Relaxed crystal structures

IrPt2Cu2 (P21/m), relaxed in PBEsol:
{"group": "P2_1/m", "cell": {"a": 5.344, "b": 2.702, "c": 19.079, "beta": 99.66}, "sites": [["Pt", "2e", 0.8985, 0.25, 0.0495], ["Cu", "2e", 0.3984, 0.25, 0.0495], ["Pt", "2e", 0.6949, 0.75, 0.1487], ["Cu", "2e", 0.1948, 0.75, 0.1487], ["Pt", "2e", 0.4907, 0.25, 0.2475], ["Cu", "2e", 0.9896, 0.25, 0.248], ["Pt", "2e", 0.2829, 0.75, 0.3469], ["Cu", "2e", 0.7911, 0.75, 0.3493], ["Ir", "2e", 0.095, 0.25, 0.451], ["Ir", "2e", 0.5996, 0.25, 0.4517]]}
